Relaxed structures from a DFT study of a vacancy of Se in free-standing monolayer 2H-WSe2

They can include metastable forms and reference structures, such as a clean host or a free molecule. Learned potentials proposed many of the starting structures, and made any amorphous part.

A slab (Se71W36, charge +2), relaxed in r2SCAN+rVV10:
107
Lattice="19.7951 0 0 -9.8975 17.143 0 0 0 19" pbc="T T F"
Se 0 1.902 7.7
Se 3.278 1.932 7.885
Se 6.598 1.913 7.939
Se 13.198 1.915 7.938
Se 16.517 1.93 7.879
Se -1.661 4.738 7.886
Se 1.663 4.735 7.889
Se 4.948 4.758 7.937
Se 14.844 4.759 7.936
Se -3.297 7.613 7.938
Se -0.001 7.615 7.915
Se 3.299 7.614 7.939
Se -1.655 10.477 7.945
Se 1.658 10.475 7.946
Se -6.608 13.335 7.936
Se -3.297 13.333 7.943
Se -0.001 13.329 7.946
Se 3.299 13.335 7.942
Se 6.611 13.333 7.936
Se 9.897 13.322 7.933
Se -8.268 16.191 7.872
Se -4.951 16.185 7.918
Se -1.652 16.198 7.943
Se 1.655 16.195 7.942
Se 4.95 16.186 7.92
Se 8.271 16.192 7.87
Se 9.897 1.907 7.959
Se 8.245 4.768 7.962
Se 11.552 4.766 7.961
Se 6.605 7.618 7.963
Se 9.897 7.614 7.969
Se 13.193 7.62 7.961
Se -4.954 10.468 7.956
Se 4.953 10.467 7.957
Se 8.246 10.476 7.959
Se 11.551 10.475 7.959
W 3.266 0.026 9.544
W 16.533 0.026 9.543
W 0.001 0.126 9.465
W -1.524 2.784 9.483
W 1.518 2.781 9.49
W 0.003 5.677 9.548
W 6.577 0.005 9.6
W 13.215 0.01 9.6
W 4.925 2.85 9.592
W 8.238 2.862 9.622
W 11.556 2.858 9.622
W 14.876 2.85 9.589
W 3.291 5.699 9.595
W 6.581 5.707 9.625
W 9.9 5.705 9.633
W 13.212 5.711 9.623
W 16.503 5.696 9.593
W -4.939 8.555 9.621
W -1.641 8.558 9.601
W 1.639 8.554 9.601
W 4.944 8.555 9.622
W 8.25 8.577 9.633
W 11.544 8.574 9.633
W -6.598 11.443 9.62
W -3.306 11.43 9.615
W 0.002 11.418 9.61
W 3.305 11.434 9.615
W 6.597 11.44 9.62
W 9.9 11.431 9.62
W -4.959 14.287 9.599
W -1.65 14.294 9.61
W 1.649 14.291 9.61
W 4.963 14.287 9.599
W 8.266 14.314 9.586
W 11.529 14.31 9.587
W 0.003 17.136 9.615
Se 3.169 1.908 11.206
Se 16.629 1.907 11.205
Se -1.593 4.655 11.2
Se 1.593 4.654 11.204
Se -4.997 16.211 11.244
Se 4.998 16.213 11.241
Se -8.313 16.298 11.195
Se 8.315 16.301 11.196
Se 6.565 1.901 11.274
Se 9.897 1.899 11.283
Se 13.233 1.905 11.273
Se 4.917 4.739 11.276
Se 14.876 4.739 11.274
Se 8.235 4.759 11.295
Se 11.563 4.757 11.295
Se -3.274 7.589 11.275
Se -0.002 7.566 11.251
Se 3.275 7.592 11.276
Se 6.593 7.614 11.294
Se 9.897 7.615 11.3
Se 13.205 7.616 11.293
Se -4.949 10.472 11.284
Se -1.651 10.465 11.273
Se 1.653 10.463 11.274
Se 4.947 10.472 11.284
Se 8.245 10.492 11.293
Se 11.552 10.49 11.293
Se -3.306 13.344 11.274
Se -0.001 13.33 11.275
Se 3.308 13.347 11.274
Se -6.619 13.37 11.271
Se 6.622 13.369 11.27
Se 9.897 13.363 11.268
Se -1.667 16.199 11.275
Se 1.67 16.197 11.275

A slab (Se71W36, charge +1, net moment 1 μB), relaxed in r2SCAN+rVV10:
107
Lattice="19.7951 0 0 -9.8975 17.143 0 0 0 19" pbc="T T F"
Se 0.001 1.902 7.694
Se 3.284 1.931 7.875
Se 6.598 1.913 7.94
Se 13.199 1.914 7.94
Se 16.513 1.93 7.874
Se -1.664 4.739 7.876
Se 1.662 4.735 7.88
Se 4.953 4.762 7.937
Se 14.84 4.763 7.938
Se -3.302 7.614 7.94
Se 0 7.618 7.915
Se 3.302 7.613 7.94
Se -1.654 10.476 7.946
Se 1.656 10.475 7.946
Se -6.607 13.332 7.938
Se -3.299 13.331 7.945
Se 0 13.331 7.948
Se 3.3 13.332 7.945
Se 6.608 13.332 7.938
Se 9.897 13.323 7.936
Se -8.272 16.19 7.869
Se -4.949 16.187 7.917
Se -1.65 16.195 7.946
Se 1.652 16.195 7.945
Se 4.948 16.187 7.917
Se 8.273 16.192 7.87
Se 9.898 1.909 7.961
Se 8.248 4.766 7.968
Se 11.548 4.765 7.968
Se 6.604 7.618 7.967
Se 9.897 7.616 7.977
Se 13.192 7.62 7.968
Se -4.955 10.47 7.96
Se 4.954 10.47 7.96
Se 8.248 10.473 7.966
Se 11.548 10.473 7.967
W 3.264 0.024 9.537
W 16.532 0.024 9.537
W 0.002 0.131 9.464
W -1.527 2.788 9.472
W 1.527 2.783 9.475
W 0 5.673 9.539
W 6.581 0.006 9.599
W 13.214 0.007 9.599
W 4.921 2.854 9.587
W 8.239 2.857 9.625
W 11.557 2.856 9.625
W 14.878 2.854 9.587
W 3.287 5.691 9.589
W 6.585 5.708 9.627
W 9.899 5.708 9.64
W 13.209 5.71 9.627
W 16.507 5.692 9.588
W -4.94 8.56 9.625
W -1.643 8.556 9.599
W 1.643 8.555 9.599
W 4.942 8.559 9.624
W 8.247 8.574 9.639
W 11.546 8.573 9.64
W -6.6 11.441 9.623
W -3.303 11.428 9.616
W 0.001 11.421 9.611
W 3.303 11.43 9.616
W 6.599 11.44 9.623
W 9.898 11.435 9.625
W -8.264 14.311 9.585
W -4.961 14.291 9.598
W -1.651 14.29 9.611
W 1.652 14.289 9.61
W 4.963 14.292 9.598
W 8.264 14.313 9.585
W 0.002 17.14 9.617
Se 3.172 1.908 11.196
Se 16.628 1.908 11.195
Se 1.59 4.649 11.193
Se -1.591 4.653 11.194
Se 0 7.563 11.243
Se -4.998 16.215 11.239
Se 4.999 16.216 11.239
Se -8.313 16.298 11.19
Se 8.315 16.303 11.19
Se 6.56 1.902 11.27
Se 9.898 1.899 11.286
Se 13.238 1.903 11.27
Se 4.916 4.74 11.271
Se 14.878 4.741 11.271
Se 8.235 4.756 11.297
Se 11.561 4.755 11.298
Se -3.274 7.586 11.271
Se 3.275 7.586 11.271
Se 6.588 7.613 11.297
Se 9.897 7.617 11.306
Se 13.207 7.615 11.297
Se -4.947 10.475 11.286
Se -1.649 10.462 11.273
Se 1.65 10.461 11.273
Se 4.946 10.475 11.285
Se 8.245 10.491 11.296
Se 11.55 10.49 11.296
Se -3.309 13.344 11.273
Se 0 13.331 11.275
Se 3.311 13.345 11.273
Se -6.619 13.371 11.269
Se 6.62 13.37 11.269
Se 9.897 13.368 11.268
Se -1.666 16.197 11.273
Se 1.668 16.196 11.274

A slab (Se71W36), relaxed in r2SCAN+rVV10:
107
Lattice="19.7951 0 0 -9.8975 17.143 0 0 0 19" pbc="T T F"
Se 0 1.904 7.704
Se 3.283 1.927 7.88
Se 6.594 1.911 7.94
Se 13.201 1.911 7.94
Se 16.512 1.927 7.88
Se -1.661 4.736 7.88
Se 1.662 4.736 7.88
Se 4.954 4.764 7.936
Se 14.841 4.764 7.936
Se -3.303 7.611 7.94
Se 0 7.618 7.918
Se 3.304 7.611 7.94
Se -1.652 10.474 7.944
Se 1.653 10.474 7.944
Se -6.607 13.333 7.94
Se -3.302 13.331 7.944
Se 0 13.333 7.945
Se 3.302 13.331 7.944
Se 6.607 13.333 7.94
Se 9.898 13.327 7.936
Se -8.276 16.192 7.88
Se -4.949 16.19 7.918
Se -1.65 16.193 7.944
Se 1.65 16.193 7.944
Se 4.949 16.19 7.918
Se 8.276 16.192 7.88
Se 9.898 1.91 7.956
Se 8.249 4.763 7.961
Se 11.546 4.763 7.961
Se 6.601 7.619 7.961
Se 9.898 7.618 7.968
Se 13.194 7.618 7.961
Se -4.954 10.473 7.956
Se 4.954 10.473 7.956
Se 8.249 10.473 7.961
Se 11.546 10.473 7.961
W 3.263 0.02 9.542
W 16.532 0.02 9.542
W 0 0.136 9.477
W -1.531 2.788 9.478
W 1.531 2.788 9.477
W 0 5.672 9.542
W 6.583 0.004 9.598
W 9.898 0.001 9.612
W 13.212 0.004 9.598
W 4.919 2.858 9.587
W 8.238 2.854 9.619
W 11.557 2.854 9.619
W 14.877 2.858 9.588
W 3.286 5.687 9.588
W 6.59 5.709 9.62
W 9.898 5.712 9.63
W 13.205 5.709 9.62
W 16.51 5.687 9.588
W -4.942 8.563 9.619
W -1.646 8.556 9.598
W 1.647 8.556 9.598
W 4.942 8.563 9.619
W 8.247 8.571 9.63
W 11.548 8.571 9.63
W -6.601 11.437 9.619
W -3.301 11.427 9.612
W 0 11.424 9.608
W 3.301 11.427 9.612
W 6.602 11.437 9.619
W 9.898 11.437 9.62
W -4.96 14.296 9.598
W -1.653 14.287 9.608
W 1.653 14.287 9.608
W 4.961 14.295 9.598
W 8.264 14.31 9.587
W 11.531 14.31 9.587
Se 3.173 1.907 11.197
Se 16.622 1.907 11.198
Se -1.589 4.651 11.198
Se 1.589 4.651 11.198
Se 0 7.565 11.24
Se -4.995 16.217 11.24
Se 4.995 16.217 11.24
Se -8.313 16.298 11.197
Se 8.314 16.298 11.198
Se 6.56 1.903 11.266
Se 9.898 1.902 11.28
Se 13.236 1.903 11.266
Se 4.921 4.745 11.268
Se 14.875 4.745 11.268
Se 8.238 4.755 11.288
Se 11.557 4.755 11.288
Se -3.278 7.586 11.266
Se 3.279 7.586 11.266
Se 6.588 7.613 11.288
Se 9.898 7.618 11.296
Se 13.207 7.613 11.288
Se -4.947 10.477 11.28
Se -1.647 10.461 11.269
Se 1.647 10.461 11.269
Se 4.947 10.477 11.28
Se 8.247 10.487 11.288
Se 11.548 10.487 11.288
Se -3.311 13.342 11.268
Se 0 13.333 11.271
Se 3.311 13.342 11.269
Se -6.616 13.367 11.266
Se 6.617 13.367 11.266
Se 9.898 13.365 11.268
Se -1.663 16.195 11.268
Se 1.663 16.195 11.269

A slab (Se71W36), relaxed in HSE06:
107
Lattice="19.7233 0 0 -9.8616 17.0809 0 0 0 19" pbc="T T F"
Se 0 1.898 7.712
Se 3.272 1.922 7.878
Se 6.57 1.905 7.938
Se 13.153 1.905 7.939
Se 16.452 1.922 7.878
Se -1.657 4.719 7.878
Se 1.656 4.718 7.878
Se 4.937 4.748 7.934
Se 14.787 4.748 7.935
Se -3.292 7.584 7.939
Se 0 7.592 7.916
Se 3.292 7.584 7.938
Se -1.647 10.437 7.942
Se 1.647 10.436 7.942
Se -6.583 13.285 7.938
Se -3.29 13.283 7.942
Se 0 13.285 7.943
Se 3.29 13.283 7.942
Se 6.583 13.285 7.938
Se 9.862 13.278 7.935
Se -8.247 16.134 7.878
Se -4.93 16.132 7.916
Se -1.643 16.135 7.942
Se 1.644 16.135 7.942
Se 4.93 16.131 7.916
Se 8.247 16.134 7.878
Se 9.862 1.904 7.954
Se 8.22 4.747 7.959
Se 11.504 4.747 7.96
Se 6.577 7.591 7.959
Se 9.862 7.591 7.966
Se 13.146 7.591 7.96
Se -4.936 10.435 7.954
Se 4.936 10.435 7.954
Se 8.22 10.436 7.959
Se 11.504 10.436 7.96
W 3.252 0.02 9.537
W 16.471 0.02 9.537
W 0 0.13 9.473
W -1.531 2.782 9.474
W 1.531 2.781 9.474
W 0 5.653 9.537
W 6.56 0.005 9.592
W 9.862 0.002 9.607
W 13.163 0.005 9.592
W 4.901 2.849 9.582
W 8.209 2.845 9.613
W 11.515 2.845 9.614
W 14.822 2.849 9.583
W 3.274 5.667 9.583
W 6.567 5.689 9.615
W 9.862 5.692 9.625
W 13.156 5.689 9.615
W 16.449 5.667 9.583
W -4.925 8.533 9.614
W -1.641 8.525 9.592
W 1.641 8.525 9.592
W 4.925 8.533 9.613
W 8.217 8.541 9.625
W 11.506 8.541 9.625
W -6.578 11.396 9.614
W -3.289 11.386 9.607
W 0 11.383 9.602
W 3.289 11.386 9.607
W 6.578 11.396 9.613
W 9.862 11.396 9.615
W -4.942 14.244 9.592
W -1.647 14.236 9.602
W 1.647 14.236 9.602
W 4.942 14.244 9.592
W 8.235 14.259 9.583
W 11.489 14.259 9.583
Se 3.165 1.9 11.19
Se 16.559 1.899 11.191
Se -1.584 4.637 11.191
Se 1.584 4.637 11.19
Se 0 7.539 11.231
Se -8.281 16.237 11.19
Se -4.976 16.158 11.231
Se 4.977 16.158 11.231
Se 8.281 16.237 11.19
Se 6.537 1.896 11.257
Se 9.862 1.896 11.271
Se 13.187 1.896 11.257
Se 4.904 4.729 11.259
Se 8.209 4.738 11.28
Se 11.515 4.738 11.28
Se 14.82 4.729 11.26
Se -3.267 7.559 11.257
Se 3.267 7.559 11.257
Se 6.564 7.586 11.279
Se 9.862 7.591 11.288
Se 13.159 7.587 11.28
Se -4.929 10.439 11.271
Se -1.641 10.424 11.26
Se 1.641 10.424 11.259
Se 4.929 10.439 11.271
Se 8.217 10.449 11.28
Se 11.506 10.45 11.28
Se -6.592 13.319 11.257
Se -3.298 13.294 11.259
Se 0 13.285 11.262
Se 3.299 13.294 11.259
Se 6.592 13.319 11.257
Se 9.862 13.317 11.259
Se -1.657 16.137 11.259
Se 1.657 16.137 11.259

A slab (Se71W36, charge -1, net moment 1 μB), relaxed in r2SCAN+rVV10:
107
Lattice="19.7951 0 0 -9.8975 17.143 0 0 0 19" pbc="T T F"
Se -0.025 1.903 7.702
Se -1.669 4.786 7.839
Se 3.276 1.921 7.886
Se 6.589 1.91 7.943
Se 13.191 1.909 7.934
Se 16.486 1.916 7.856
Se 1.651 4.716 7.899
Se 4.943 4.759 7.948
Se 14.831 4.77 7.921
Se -3.307 7.627 7.929
Se 0.005 7.625 7.915
Se 3.298 7.605 7.948
Se -1.647 10.479 7.941
Se 1.657 10.476 7.95
Se -6.6 13.327 7.934
Se -3.293 13.329 7.94
Se 0.007 13.333 7.948
Se 6.606 13.335 7.943
Se 9.897 13.326 7.935
Se -8.248 16.172 7.854
Se -4.933 16.183 7.908
Se -1.642 16.192 7.944
Se 1.653 16.192 7.947
Se 4.955 16.19 7.92
Se 8.279 16.197 7.883
Se 9.892 1.909 7.958
Se 8.239 4.762 7.969
Se 11.536 4.764 7.96
Se 6.593 7.615 7.973
Se 9.889 7.618 7.973
Se 13.188 7.623 7.956
Se -4.953 10.476 7.95
Se 4.952 10.471 7.967
Se 8.244 10.473 7.969
Se 11.543 10.474 7.961
Se 3.306 13.331 7.951
W -1.573 2.863 9.431
W 16.532 0.029 9.538
W 0.085 0.118 9.462
W 1.51 2.73 9.497
W -0.018 5.683 9.536
W -6.617 17.14 9.535
W 6.59 -0.001 9.596
W 9.901 0 9.614
W 13.213 0.004 9.597
W 4.912 2.848 9.593
W 8.234 2.851 9.623
W 11.553 2.854 9.617
W 14.868 2.861 9.569
W -3.289 5.7 9.567
W 3.276 5.682 9.594
W 6.582 5.704 9.63
W 9.891 5.711 9.634
W 13.199 5.713 9.611
W -4.946 8.569 9.612
W -1.647 8.562 9.591
W 1.644 8.559 9.602
W 4.935 8.561 9.629
W 8.241 8.571 9.638
W 11.545 8.573 9.63
W -6.599 11.436 9.615
W -3.297 11.427 9.608
W 0.002 11.426 9.61
W 3.301 11.429 9.621
W 6.6 11.441 9.626
W 9.899 11.438 9.621
W -8.253 14.309 9.579
W -4.951 14.291 9.591
W -1.648 14.286 9.607
W 1.656 14.288 9.612
W 4.962 14.298 9.603
W 8.266 14.311 9.583
Se 3.171 1.878 11.208
Se 16.626 1.933 11.174
Se 1.567 4.629 11.192
Se -1.606 4.673 11.194
Se 14.874 4.748 11.248
Se -0.006 7.567 11.237
Se -4.983 16.206 11.237
Se 5.004 16.225 11.239
Se -8.28 16.284 11.211
Se 8.348 16.314 11.174
Se 6.557 1.895 11.268
Se 9.898 1.901 11.281
Se 13.239 1.907 11.259
Se 4.907 4.736 11.273
Se 8.234 4.751 11.293
Se 11.557 4.756 11.285
Se -3.283 7.589 11.254
Se 3.269 7.581 11.274
Se 6.582 7.61 11.296
Se 9.896 7.618 11.298
Se 13.207 7.614 11.282
Se -4.946 10.477 11.275
Se -1.648 10.461 11.266
Se 1.646 10.463 11.274
Se 4.946 10.477 11.288
Se 8.248 10.49 11.292
Se 11.549 10.489 11.287
Se -3.307 13.339 11.265
Se 0.002 13.333 11.273
Se 3.314 13.346 11.275
Se -6.611 13.365 11.259
Se 6.622 13.375 11.27
Se 9.902 13.371 11.261
Se -1.658 16.193 11.269
Se 1.668 16.198 11.271

A slab (Se71W36, charge -1, net moment 1 μB), relaxed in HSE06:
107
Lattice="19.7233 0 0 -9.8616 17.0809 0 0 0 19" pbc="T T F"
Se -0.024 1.896 7.714
Se -1.662 4.771 7.84
Se 3.263 1.916 7.887
Se 6.564 1.904 7.942
Se 13.145 1.902 7.932
Se 16.426 1.907 7.857
Se 1.646 4.7 7.9
Se 4.926 4.742 7.946
Se 14.78 4.753 7.922
Se -3.294 7.599 7.929
Se 0.005 7.599 7.915
Se 3.287 7.577 7.946
Se -4.934 10.439 7.948
Se -1.64 10.441 7.939
Se 1.651 10.438 7.947
Se -6.576 13.279 7.933
Se -3.28 13.281 7.938
Se 0.008 13.285 7.945
Se 3.295 13.284 7.949
Se 6.583 13.286 7.941
Se 9.862 13.277 7.934
Se -8.216 16.111 7.853
Se -4.914 16.125 7.907
Se -1.636 16.134 7.942
Se 1.648 16.134 7.944
Se 4.938 16.132 7.92
Se 8.248 16.137 7.885
Se 9.857 1.902 7.955
Se 8.211 4.745 7.964
Se 11.496 4.747 7.957
Se 6.57 7.587 7.968
Se 9.855 7.591 7.968
Se 13.142 7.596 7.953
Se 4.935 10.433 7.963
Se 8.216 10.435 7.965
Se 11.502 10.436 7.957
W -1.572 2.857 9.431
W 16.471 0.026 9.538
W 0.085 0.107 9.459
W 1.51 2.729 9.495
W -0.014 5.665 9.535
W -6.592 17.078 9.531
W 6.567 -0.001 9.591
W 9.865 0 9.607
W 13.165 0.005 9.592
W 4.895 2.84 9.589
W 8.205 2.842 9.616
W 11.511 2.845 9.61
W 14.814 2.852 9.566
W -3.276 5.681 9.565
W 3.267 5.662 9.591
W 6.56 5.684 9.622
W 9.857 5.691 9.625
W 13.152 5.693 9.606
W -4.927 8.538 9.606
W -1.64 8.532 9.587
W 1.64 8.529 9.597
W 4.919 8.53 9.622
W 8.213 8.54 9.629
W 11.504 8.542 9.622
W -6.575 11.394 9.609
W -3.284 11.387 9.603
W 0.003 11.385 9.604
W 3.29 11.388 9.614
W 6.577 11.398 9.619
W 9.864 11.395 9.614
W -4.932 14.239 9.586
W -1.641 14.234 9.601
W 1.651 14.237 9.606
W 4.945 14.246 9.597
W -8.223 14.256 9.576
W 8.237 14.257 9.579
Se 3.161 1.871 11.201
Se 16.562 1.926 11.169
Se 1.565 4.618 11.188
Se -1.599 4.66 11.19
Se 14.82 4.732 11.241
Se -0.005 7.543 11.23
Se -3.271 7.563 11.247
Se -4.964 16.148 11.228
Se -8.247 16.223 11.206
Se 4.984 16.165 11.232
Se 8.316 16.249 11.169
Se 6.534 1.889 11.259
Se 9.862 1.895 11.27
Se 13.19 1.901 11.251
Se 4.893 4.721 11.265
Se 8.206 4.735 11.282
Se 11.515 4.739 11.274
Se 3.26 7.555 11.265
Se 6.561 7.583 11.285
Se 9.861 7.591 11.286
Se 13.159 7.587 11.272
Se -4.927 10.44 11.266
Se -1.641 10.425 11.258
Se 1.641 10.426 11.264
Se 4.93 10.439 11.277
Se 11.509 10.449 11.277
Se 8.22 10.451 11.281
Se -6.585 13.315 11.25
Se -3.293 13.291 11.256
Se 0.003 13.286 11.264
Se 3.302 13.297 11.265
Se 6.599 13.324 11.261
Se 9.867 13.32 11.253
Se -1.652 16.134 11.259
Se 1.662 16.139 11.261

A slab (Se71W36, charge -2), relaxed in r2SCAN+rVV10:
107
Lattice="19.7951 0 0 -9.8975 17.143 0 0 0 19" pbc="T T F"
Se -0.029 1.921 7.692
Se 16.454 1.92 7.84
Se -1.685 4.789 7.84
Se 3.312 1.904 7.879
Se 6.597 1.906 7.949
Se 13.181 1.909 7.933
Se 1.646 4.689 7.928
Se 14.817 4.778 7.918
Se -3.312 7.629 7.933
Se 0.004 7.616 7.919
Se -1.647 10.473 7.949
Se -3.289 13.323 7.949
Se -8.241 16.178 7.88
Se -4.918 16.172 7.911
Se -1.636 16.186 7.949
Se 1.653 16.188 7.949
Se 4.952 16.187 7.918
Se 8.308 16.229 7.929
Se 9.892 1.909 7.963
Se 4.938 4.756 7.96
Se 8.235 4.765 7.977
Se 11.529 4.768 7.966
Se 3.293 7.603 7.955
Se 6.589 7.618 7.988
Se 9.885 7.626 7.986
Se 13.181 7.631 7.966
Se -4.956 10.478 7.964
Se 1.657 10.471 7.96
Se 4.953 10.473 7.98
Se 8.243 10.484 7.988
Se 11.538 10.485 7.978
Se -6.602 13.333 7.95
Se 0.009 13.327 7.955
Se 3.306 13.328 7.96
Se 6.609 13.346 7.956
Se 9.896 13.345 7.961
W -1.619 2.837 9.4
W 16.501 0.055 9.539
W 0.158 0.194 9.509
W 1.561 2.622 9.509
W -0.046 5.68 9.539
W -6.581 17.132 9.548
W 13.211 0.002 9.598
W 4.923 2.837 9.601
W 8.236 2.85 9.629
W 11.551 2.855 9.621
W 14.854 2.865 9.565
W 3.272 5.685 9.6
W 6.579 5.703 9.639
W 9.887 5.714 9.642
W 13.19 5.717 9.616
W 16.492 5.702 9.566
W -4.946 8.568 9.621
W -1.645 8.557 9.598
W 1.641 8.553 9.612
W 4.927 8.562 9.641
W 11.542 8.579 9.642
W -6.599 11.441 9.631
W -3.294 11.423 9.618
W 0.002 11.422 9.618
W 3.299 11.428 9.631
W 9.897 11.45 9.64
W 6.595 11.451 9.641
W -8.245 14.317 9.602
W -4.942 14.287 9.603
W -1.643 14.281 9.614
W 1.656 14.286 9.618
W 4.959 14.301 9.612
W 8.259 14.323 9.601
W -3.297 17.135 9.603
W 0.007 17.14 9.618
W 8.238 8.577 9.651
Se 3.212 1.851 11.249
Se 16.611 1.941 11.182
Se -1.624 4.642 11.181
Se 1.56 4.586 11.17
Se 14.865 4.75 11.248
Se -0.011 7.554 11.245
Se 4.999 16.231 11.245
Se -8.246 16.293 11.249
Se 8.355 16.355 11.17
Se 6.567 1.891 11.276
Se 9.9 1.9 11.285
Se 13.235 1.906 11.262
Se 4.9 4.732 11.278
Se 8.232 4.75 11.301
Se 11.552 4.756 11.29
Se -3.282 7.583 11.262
Se 3.262 7.575 11.287
Se 6.577 7.611 11.305
Se 9.893 7.621 11.308
Se 13.204 7.616 11.29
Se -4.944 10.475 11.285
Se -1.646 10.453 11.275
Se 1.643 10.458 11.284
Se 4.942 10.479 11.299
Se 8.243 10.497 11.306
Se 11.548 10.494 11.301
Se -3.298 13.333 11.275
Se 0.005 13.33 11.28
Se 3.311 13.346 11.284
Se -6.602 13.367 11.277
Se 6.616 13.387 11.288
Se 9.898 13.389 11.279
Se -4.961 16.197 11.252
Se -1.65 16.189 11.275
Se 1.671 16.197 11.275

A slab (Se71W36, charge -2, net moment 2 μB), relaxed in r2SCAN+rVV10:
107
Lattice="19.7951 0 0 -9.8975 17.143 0 0 0 19" pbc="T T F"
Se 0 1.904 7.718
Se 3.308 1.91 7.85
Se -1.659 4.766 7.85
Se 8.249 16.18 7.85
Se 6.599 1.906 7.927
Se 9.898 1.907 7.947
Se 13.197 1.906 7.927
Se 16.488 1.91 7.85
Se 1.659 4.765 7.85
Se 4.952 4.763 7.923
Se 14.844 4.763 7.923
Se -3.301 7.618 7.927
Se 0 7.625 7.907
Se 3.301 7.618 7.927
Se -4.951 10.475 7.947
Se -1.651 10.48 7.934
Se 1.651 10.48 7.934
Se 4.951 10.474 7.947
Se -6.6 13.332 7.927
Se -3.297 13.33 7.934
Se 0 13.333 7.939
Se 3.297 13.33 7.934
Se 6.6 13.332 7.927
Se 9.897 13.33 7.923
Se -8.249 16.181 7.85
Se -4.943 16.187 7.907
Se -1.645 16.19 7.934
Se 1.645 16.189 7.934
Se 4.943 16.186 7.907
Se 8.249 4.762 7.951
Se 11.547 4.762 7.951
Se 6.599 7.619 7.951
Se 9.898 7.618 7.96
Se 13.196 7.619 7.951
Se 8.248 10.475 7.951
Se 11.547 10.475 7.951
W -0.001 0.081 9.447
W -1.579 2.817 9.447
W 1.581 2.814 9.446
W 3.273 0.016 9.527
W 16.523 0.014 9.526
W -0.001 5.683 9.527
W 4.921 2.85 9.567
W 14.874 2.85 9.567
W 8.239 2.852 9.608
W 11.556 2.852 9.607
W -3.279 5.693 9.567
W 3.279 5.693 9.567
W 6.589 5.708 9.606
W 9.898 5.71 9.619
W 13.206 5.708 9.606
W -4.94 8.566 9.607
W -1.644 8.566 9.586
W 1.645 8.566 9.586
W 4.941 8.565 9.608
W 8.245 8.573 9.619
W 11.55 8.573 9.619
W -6.599 11.438 9.607
W -3.297 11.43 9.604
W 0 11.425 9.6
W 3.297 11.429 9.604
W 6.599 11.438 9.608
W 9.898 11.439 9.606
W -8.256 14.313 9.567
W -4.95 14.292 9.586
W -1.652 14.287 9.6
W 1.652 14.287 9.6
W 4.95 14.292 9.586
W 8.256 14.313 9.567
W -3.305 17.14 9.586
W 0 17.14 9.604
W 3.306 17.14 9.586
Se 3.177 1.908 11.186
Se 16.619 1.908 11.185
Se -1.591 4.654 11.186
Se 1.591 4.653 11.185
Se 4.913 4.741 11.243
Se 14.883 4.741 11.243
Se 0 7.568 11.224
Se 9.898 13.374 11.243
Se -4.992 16.215 11.224
Se 4.992 16.215 11.224
Se -8.312 16.295 11.185
Se 8.312 16.294 11.186
Se 6.558 1.9 11.251
Se 9.898 1.901 11.268
Se 13.238 1.9 11.251
Se 8.236 4.754 11.274
Se 11.56 4.754 11.274
Se -3.275 7.586 11.251
Se 3.275 7.586 11.251
Se 6.586 7.612 11.274
Se 9.898 7.619 11.282
Se 13.209 7.612 11.274
Se -4.946 10.477 11.268
Se -1.647 10.464 11.261
Se 1.647 10.464 11.261
Se 4.946 10.477 11.268
Se 8.248 10.49 11.274
Se 11.548 10.49 11.274
Se -3.308 13.341 11.261
Se 0 13.333 11.262
Se 3.308 13.341 11.261
Se -6.615 13.37 11.251
Se 6.615 13.37 11.251
Se -1.661 16.194 11.262
Se 1.662 16.193 11.261

A slab (Se71W36), relaxed in rev-vdW-DF2:
107
Lattice="19.8263 0 0 -9.9132 17.1701 0 0 0 19" pbc="T T F"
Se 0 1.908 7.688
Se 3.289 1.931 7.865
Se 6.605 1.915 7.924
Se 9.913 1.913 7.94
Se 13.221 1.915 7.924
Se 16.538 1.931 7.865
Se -1.664 4.744 7.865
Se 1.665 4.745 7.865
Se 4.962 4.773 7.92
Se 8.262 4.772 7.945
Se 11.564 4.772 7.945
Se 14.865 4.772 7.92
Se -3.309 7.624 7.924
Se 0 7.631 7.903
Se 3.309 7.625 7.924
Se 6.611 7.631 7.945
Se 13.215 7.631 7.945
Se -4.961 10.49 7.94
Se -1.655 10.491 7.928
Se 1.655 10.491 7.928
Se 4.961 10.49 7.94
Se 8.262 10.491 7.945
Se 11.564 10.491 7.945
Se 9.913 13.349 7.92
Se -6.617 13.354 7.924
Se -3.307 13.353 7.928
Se 0 13.355 7.929
Se 3.307 13.353 7.928
Se 6.617 13.354 7.924
Se -8.289 16.218 7.865
Se -4.957 16.216 7.903
Se -1.652 16.22 7.928
Se 1.652 16.22 7.928
Se 4.957 16.216 7.903
Se 8.289 16.218 7.865
Se 9.913 7.631 7.951
W 3.268 0.021 9.543
W 16.558 0.021 9.543
W 0 0.136 9.479
W -1.534 2.793 9.48
W 1.534 2.794 9.479
W 0 5.682 9.543
W 6.594 0.005 9.598
W 9.913 0.002 9.612
W 13.232 0.005 9.598
W 4.927 2.862 9.588
W 8.251 2.859 9.619
W 11.575 2.859 9.619
W 14.899 2.862 9.588
W -3.29 5.698 9.588
W 3.29 5.698 9.588
W 6.601 5.719 9.62
W 9.913 5.722 9.63
W 13.225 5.719 9.62
W -4.95 8.578 9.619
W -1.649 8.57 9.598
W 1.65 8.57 9.598
W 4.95 8.578 9.619
W 8.26 8.586 9.63
W 11.567 8.586 9.63
W -3.306 11.446 9.612
W 0 11.443 9.608
W 3.306 11.446 9.613
W -6.612 11.456 9.619
W 6.612 11.456 9.619
W 9.913 11.456 9.62
W -8.276 14.333 9.588
W -4.968 14.318 9.598
W -1.656 14.311 9.608
W 1.656 14.311 9.608
W 4.968 14.318 9.598
W 8.276 14.333 9.588
Se 3.179 1.911 11.215
Se 16.647 1.911 11.215
Se -1.593 4.66 11.215
Se 1.593 4.66 11.215
Se -8.326 16.323 11.215
Se 8.327 16.323 11.215
Se 6.571 1.906 11.283
Se 9.913 1.906 11.296
Se 13.256 1.906 11.283
Se 4.929 4.753 11.283
Se 8.251 4.763 11.304
Se 11.575 4.763 11.304
Se 14.898 4.753 11.283
Se -3.284 7.599 11.283
Se 0 7.577 11.257
Se 3.284 7.599 11.283
Se 6.599 7.626 11.304
Se 9.913 7.631 11.312
Se 13.228 7.626 11.304
Se -4.955 10.494 11.296
Se -1.65 10.478 11.285
Se 1.65 10.478 11.285
Se 4.955 10.494 11.296
Se 8.261 10.504 11.304
Se 11.566 10.504 11.304
Se -6.626 13.388 11.283
Se -3.316 13.364 11.285
Se 0 13.355 11.287
Se 3.316 13.364 11.285
Se 6.627 13.388 11.283
Se 9.913 13.387 11.283
Se -5.003 16.243 11.257
Se -1.666 16.222 11.285
Se 1.666 16.222 11.285
Se 5.003 16.243 11.257
